Relaxed structures from a DFT study of interstitial He at the I2 stacking fault on (0001) in AlN (P63mc)

They can include metastable forms and reference structures, such as a clean host or a free molecule. Learned potentials proposed many of the starting structures, and made any amorphous part.

A guest at one site (Al120HeN120), relaxed in r2SCAN:
241
Lattice="9.3213 -5.3817 0 0 10.7633 0 -1.5536 -0.8969 24.9637" pbc="T T T"
N 4.659 -2.691 1.868
N 7.764 -2.688 1.873
N -0.001 0 1.872
N 3.108 0 1.872
N 6.214 0.001 1.868
N 1.554 2.692 1.872
N 4.665 2.693 1.873
N 7.769 2.691 1.868
N -0.001 5.381 1.868
N 3.108 5.381 1.868
N 6.215 5.383 1.868
N 1.554 8.068 1.873
Al 6.213 -3.587 2.465
Al 1.554 -0.899 2.463
Al 4.662 -0.898 2.465
Al 7.767 -0.895 2.465
Al -0.002 1.795 2.463
Al 3.109 1.795 2.463
Al 6.216 1.794 2.465
Al 1.554 4.487 2.465
Al 4.662 4.486 2.465
Al 7.766 4.484 2.465
Al 0 7.174 2.465
Al 3.108 7.174 2.465
N 6.214 -3.588 4.361
N 1.554 -0.897 4.359
N 4.661 -0.897 4.36
N 7.768 -0.896 4.361
N 0 1.794 4.359
N 3.108 1.794 4.359
N 6.215 1.794 4.361
N 1.554 4.486 4.36
N 4.661 4.486 4.361
N 7.767 4.485 4.36
N 0 7.175 4.361
N 3.108 7.175 4.361
Al 4.661 -2.691 4.956
Al 7.768 -2.69 4.954
Al 0 0 4.954
Al 3.107 0 4.954
Al 6.214 0 4.956
Al 1.554 2.691 4.954
Al 4.661 2.691 4.954
Al 7.768 2.691 4.956
Al 0 5.382 4.956
Al 3.107 5.382 4.956
Al 6.214 5.382 4.956
Al 1.554 8.072 4.954
N 0 0 6.85
N 3.107 0 6.85
N 1.554 2.691 6.85
N 4.661 -2.691 6.851
N 7.768 -2.691 6.85
N 6.214 0 6.851
N 4.661 2.691 6.85
N 7.768 2.691 6.851
N 0 5.382 6.851
N 3.107 5.382 6.851
N 6.214 5.382 6.851
N 1.554 8.073 6.85
Al 6.214 -3.587 7.445
Al 1.554 -0.897 7.445
Al 4.661 -0.897 7.445
Al 7.768 -0.897 7.445
Al 0 1.794 7.445
Al 3.107 1.794 7.445
Al 6.214 1.794 7.445
Al 1.554 4.485 7.445
Al 4.661 4.485 7.445
Al 7.768 4.485 7.445
Al 0 7.176 7.445
Al 3.107 7.176 7.445
N 6.214 -3.587 9.341
N 1.554 -0.897 9.341
N 4.661 -0.897 9.341
N 7.768 -0.897 9.341
N 0 1.794 9.341
N 3.107 1.794 9.341
N 6.214 1.794 9.341
N 1.554 4.485 9.341
N 4.661 4.485 9.341
N 7.768 4.485 9.341
N 0 7.176 9.341
N 3.107 7.176 9.341
Al 4.661 -2.691 9.936
Al 7.768 -2.691 9.936
Al 0 0 9.936
Al 3.107 0 9.936
Al 6.214 0 9.936
Al 1.554 2.691 9.936
Al 4.661 2.691 9.936
Al 7.768 2.691 9.936
Al 0 5.382 9.936
Al 3.107 5.382 9.936
Al 6.214 5.382 9.936
Al 1.554 8.073 9.936
N 4.661 -2.69 11.844
N 7.768 -2.691 11.844
N 0 0 11.845
N 3.107 0 11.844
N 6.214 0 11.844
N 1.554 2.691 11.844
N 4.661 2.691 11.844
N 7.768 2.691 11.844
N 0 5.382 11.844
N 3.107 5.382 11.844
N 6.214 5.382 11.844
N 1.553 8.073 11.844
Al 7.768 -4.485 12.452
Al 3.107 -1.793 12.451
Al 6.214 -1.794 12.451
Al 1.554 0.897 12.452
Al 4.661 0.897 12.451
Al 7.768 0.897 12.451
Al 0 3.588 12.451
Al 3.107 3.588 12.451
Al 6.214 3.588 12.451
Al 1.553 6.279 12.451
Al 4.661 6.279 12.451
Al 0 8.97 12.452
N 7.768 -4.484 14.359
N 3.107 -1.793 14.359
N 6.214 -1.794 14.358
N 1.554 0.897 14.359
N 4.661 0.897 14.358
N 7.768 0.897 14.358
N 0 3.588 14.359
N 3.107 3.588 14.358
N 6.215 3.588 14.359
N 1.553 6.279 14.358
N 4.661 6.279 14.358
N 0 8.97 14.359
Al 6.214 -3.588 14.965
Al 1.553 -0.897 14.966
Al 4.661 -0.897 14.964
Al 7.768 -0.897 14.964
Al 0 1.794 14.966
Al 3.107 1.794 14.965
Al 6.214 1.794 14.964
Al 1.554 4.485 14.964
Al 4.661 4.485 14.964
Al 7.768 4.485 14.966
Al 0 7.176 14.965
Al 3.107 7.176 14.964
N 6.214 -3.587 16.861
N 1.553 -0.897 16.861
N 4.661 -0.896 16.859
N 7.768 -0.897 16.859
N 0 1.794 16.862
N 3.107 1.794 16.861
N 6.214 1.794 16.859
N 1.554 4.485 16.859
N 4.661 4.485 16.859
N 7.768 4.485 16.862
N 0 7.176 16.861
N 3.107 7.176 16.859
Al 7.768 -4.484 17.456
Al 3.108 -1.794 17.454
Al 6.214 -1.793 17.453
Al 1.554 0.897 17.456
Al 4.662 0.897 17.453
Al 7.767 0.897 17.453
Al 0 3.589 17.454
Al 3.107 3.589 17.453
Al 6.213 3.588 17.454
Al 1.554 6.278 17.453
Al 4.66 6.279 17.453
Al 0 8.97 17.456
N 3.11 -1.795 19.348
N 6.214 -1.792 19.349
N 4.663 0.897 19.349
N 7.766 0.896 19.349
N 0 3.591 19.348
N 3.108 3.59 19.349
N 6.211 3.586 19.348
N 1.555 6.278 19.349
N 4.659 6.278 19.349
N 7.766 -4.483 19.353
N 1.555 0.898 19.353
N 0 8.968 19.353
Al 6.21 -3.585 19.94
Al 1.557 -0.899 19.946
Al 4.66 -0.896 19.946
Al 7.767 -0.897 19.946
Al 0 1.798 19.946
Al 3.112 1.797 19.94
Al 6.215 1.794 19.946
Al 1.554 4.484 19.946
Al 4.661 4.486 19.946
Al 7.764 4.483 19.946
Al 0 7.17 19.94
Al 3.106 7.176 19.946
N 6.197 -3.578 21.836
N 1.563 -0.902 21.836
N 4.66 -0.893 21.843
N 7.765 -0.899 21.843
N 0 1.805 21.836
N 3.124 1.804 21.836
N 6.217 1.793 21.843
N 1.556 4.483 21.843
N 4.661 4.488 21.843
N 7.758 4.479 21.836
N 0 7.156 21.836
N 3.104 7.175 21.843
Al 7.736 -4.466 22.424
Al 3.108 -1.794 22.438
Al 6.21 -1.789 22.441
Al 1.585 0.915 22.424
Al 4.667 0.898 22.441
Al 7.765 0.891 22.441
Al 0 3.589 22.438
Al 3.111 3.593 22.441
Al 6.213 3.588 22.438
Al 1.556 6.273 22.441
Al 4.654 6.28 22.441
Al 0 8.933 22.424
He 0 0 23.21
N 7.748 -4.473 24.346
N 3.111 -1.796 24.338
N 6.212 -1.791 24.338
N 1.574 0.909 24.346
N 4.664 0.898 24.338
N 7.767 0.894 24.338
N 0 3.592 24.338
N 3.11 3.59 24.338
N 6.21 3.586 24.338
N 1.554 6.275 24.338
N 4.657 6.28 24.338
N 0 8.946 24.346
Al 6.206 -3.583 24.941
Al 1.564 -0.902 24.944
Al 4.661 -0.895 24.934
Al 7.766 -0.898 24.934
Al 0 1.806 24.944
Al 3.116 1.799 24.941
Al 6.216 1.793 24.934
Al 1.556 4.484 24.934
Al 4.661 4.487 24.934
Al 7.758 4.479 24.944
Al 0 7.166 24.941
Al 3.105 7.175 24.934

A guest at one site (Al120HeN120), relaxed in r2SCAN:
241
Lattice="9.3213 -5.3817 0 0 10.7633 0 -1.5536 -0.8969 24.9637" pbc="T T T"
He 1.554 0.898 0.738
N 4.664 -2.692 1.866
N 7.764 -2.688 1.866
N -0.02 -0.011 1.875
N 3.128 -0.011 1.874
N 6.218 0 1.866
N 1.554 2.715 1.875
N 4.665 2.694 1.866
N 7.765 2.689 1.866
N 0 5.386 1.866
N 3.108 5.386 1.866
N 6.211 5.381 1.866
N 1.554 8.069 1.866
Al 6.215 -3.589 2.462
Al 1.554 -0.908 2.471
Al 4.67 -0.901 2.469
Al 7.77 -0.895 2.462
Al -0.01 1.8 2.472
Al 3.117 1.8 2.471
Al 6.215 1.793 2.462
Al 1.554 4.495 2.469
Al 4.659 4.487 2.462
Al 7.76 4.481 2.469
Al -0.002 7.177 2.462
Al 3.109 7.177 2.462
N 6.215 -3.588 4.36
N 1.554 -0.897 4.363
N 4.665 -0.899 4.365
N 7.769 -0.896 4.36
N -0.001 1.795 4.363
N 3.109 1.795 4.363
N 6.214 1.794 4.36
N 1.554 4.49 4.365
N 4.66 4.486 4.36
N 7.764 4.483 4.365
N 0 7.178 4.36
N 3.108 7.177 4.36
Al 4.662 -2.691 4.957
Al 7.767 -2.689 4.957
Al -0.002 0 4.955
Al 3.11 -0.001 4.955
Al 6.216 0 4.957
Al 1.554 2.694 4.955
Al 4.663 2.693 4.957
Al 7.767 2.69 4.957
Al 0 5.384 4.957
Al 3.108 5.384 4.957
Al 6.213 5.382 4.957
Al 1.554 8.072 4.957
N 4.661 -2.691 6.852
N 7.768 -2.69 6.852
N 0 0.001 6.851
N 3.108 0.001 6.851
N 6.215 0.001 6.852
N 1.554 2.692 6.851
N 4.662 2.692 6.852
N 7.768 2.691 6.852
N 0 5.383 6.852
N 3.108 5.383 6.852
N 6.214 5.383 6.852
N 1.554 8.073 6.852
Al 6.215 -3.587 7.448
Al 1.554 -0.896 7.446
Al 4.661 -0.896 7.446
Al 7.768 -0.896 7.448
Al 0.001 1.795 7.446
Al 3.108 1.795 7.446
Al 6.215 1.795 7.448
Al 1.554 4.486 7.446
Al 4.661 4.486 7.448
Al 7.768 4.485 7.446
Al 0 7.176 7.448
Al 3.108 7.176 7.448
N 6.215 -3.587 9.343
N 1.554 -0.896 9.342
N 4.661 -0.896 9.342
N 7.768 -0.896 9.343
N 0 1.795 9.342
N 3.108 1.795 9.342
N 6.215 1.795 9.343
N 1.554 4.486 9.342
N 4.661 4.486 9.343
N 7.768 4.486 9.342
N 0.001 7.176 9.343
N 3.108 7.177 9.343
Al 4.661 -2.69 9.938
Al 7.768 -2.69 9.938
Al 0 0.001 9.937
Al 3.108 0.001 9.937
Al 6.215 0.001 9.938
Al 1.554 2.692 9.937
Al 4.661 2.692 9.938
Al 7.768 2.692 9.938
Al 0.001 5.382 9.938
Al 3.107 5.383 9.938
Al 6.215 5.382 9.938
Al 1.554 8.074 9.938
N 4.661 -2.69 11.846
N 7.768 -2.69 11.846
N 0 0.001 11.845
N 3.107 0.001 11.845
N 6.215 0.001 11.846
N 1.554 2.692 11.845
N 4.661 2.692 11.846
N 7.768 2.692 11.846
N 0 5.382 11.846
N 3.107 5.383 11.846
N 6.215 5.382 11.846
N 1.554 8.074 11.846
Al 7.768 -4.484 12.453
Al 3.107 -1.793 12.453
Al 6.215 -1.793 12.453
Al 1.554 0.898 12.453
Al 4.661 0.898 12.453
Al 7.768 0.898 12.453
Al 0.001 3.588 12.453
Al 3.107 3.589 12.453
Al 6.215 3.589 12.453
Al 1.554 6.28 12.453
Al 4.661 6.279 12.453
Al 0 8.97 12.453
N 7.768 -4.484 14.36
N 3.107 -1.793 14.36
N 6.215 -1.793 14.36
N 1.554 0.898 14.36
N 4.661 0.898 14.36
N 7.768 0.898 14.36
N 0 3.588 14.36
N 3.107 3.589 14.36
N 6.215 3.589 14.36
N 1.554 6.28 14.36
N 4.661 6.28 14.36
N 0 8.971 14.36
Al 6.215 -3.587 14.967
Al 1.554 -0.896 14.967
Al 4.661 -0.896 14.966
Al 7.768 -0.896 14.966
Al 0 1.795 14.967
Al 3.107 1.795 14.966
Al 6.215 1.795 14.966
Al 1.554 4.486 14.966
Al 4.661 4.485 14.966
Al 7.768 4.486 14.967
Al 0 7.177 14.966
Al 3.107 7.177 14.966
N 6.215 -3.587 16.861
N 1.554 -0.896 16.862
N 4.661 -0.896 16.861
N 7.768 -0.896 16.861
N 0 1.795 16.862
N 3.107 1.795 16.861
N 6.214 1.795 16.861
N 1.554 4.486 16.861
N 4.661 4.485 16.861
N 7.768 4.486 16.862
N 0 7.177 16.861
N 3.107 7.177 16.861
Al 7.768 -4.484 17.457
Al 3.107 -1.793 17.456
Al 6.215 -1.793 17.455
Al 1.554 0.898 17.457
Al 4.661 0.898 17.455
Al 7.768 0.898 17.455
Al 0 3.589 17.456
Al 3.107 3.589 17.455
Al 6.215 3.589 17.456
Al 1.554 6.28 17.455
Al 4.661 6.279 17.455
Al 0 8.97 17.457
N 6.215 -1.793 19.35
N 4.661 0.898 19.35
N 7.768 0.898 19.35
N 3.107 3.589 19.35
N 1.554 6.279 19.35
N 4.661 6.279 19.35
N 7.768 -4.484 19.353
N 3.108 -1.793 19.352
N 1.554 0.898 19.353
N 0 3.589 19.352
N 6.214 3.589 19.352
N 0 8.97 19.353
Al 6.214 -3.586 19.945
Al 1.554 -0.896 19.948
Al 4.662 -0.896 19.945
Al 7.767 -0.896 19.945
Al 0 1.795 19.948
Al 3.108 1.795 19.945
Al 6.214 1.794 19.945
Al 1.555 4.486 19.945
Al 4.66 4.486 19.945
Al 7.768 4.485 19.948
Al 0 7.175 19.945
Al 3.108 7.175 19.945
N 6.212 -3.585 21.84
N 1.556 -0.897 21.845
N 4.663 -0.896 21.841
N 7.767 -0.895 21.841
N 0 1.797 21.845
N 3.11 1.796 21.84
N 6.214 1.793 21.841
N 1.555 4.487 21.841
N 4.659 4.486 21.841
N 7.766 4.485 21.845
N 0 7.173 21.84
N 3.108 7.175 21.841
Al 7.764 -4.482 22.438
Al 3.112 -1.796 22.431
Al 6.215 -1.793 22.438
Al 1.558 0.9 22.438
Al 4.661 0.897 22.438
Al 7.768 0.898 22.438
Al 0 3.594 22.431
Al 3.107 3.589 22.438
Al 6.21 3.586 22.431
Al 1.554 6.28 22.438
Al 4.661 6.279 22.438
Al 0 8.966 22.438
N 7.758 -4.478 24.328
N 3.125 -1.803 24.328
N 6.218 -1.792 24.335
N 1.564 0.903 24.328
N 4.661 0.895 24.335
N 7.766 0.9 24.335
N 0 3.608 24.328
N 3.104 3.59 24.335
N 6.198 3.579 24.328
N 1.557 6.282 24.335
N 4.662 6.276 24.335
N 0.001 8.959 24.328
Al 6.214 -3.586 24.93
Al 1.586 -0.914 24.915
Al 4.668 -0.897 24.933
Al 7.766 -0.89 24.933
Al 0 1.831 24.915
Al 3.108 1.795 24.93
Al 6.21 1.79 24.933
Al 1.556 4.492 24.933
Al 4.654 4.485 24.933
Al 7.737 4.467 24.915
Al 0 7.175 24.93
Al 3.112 7.171 24.933
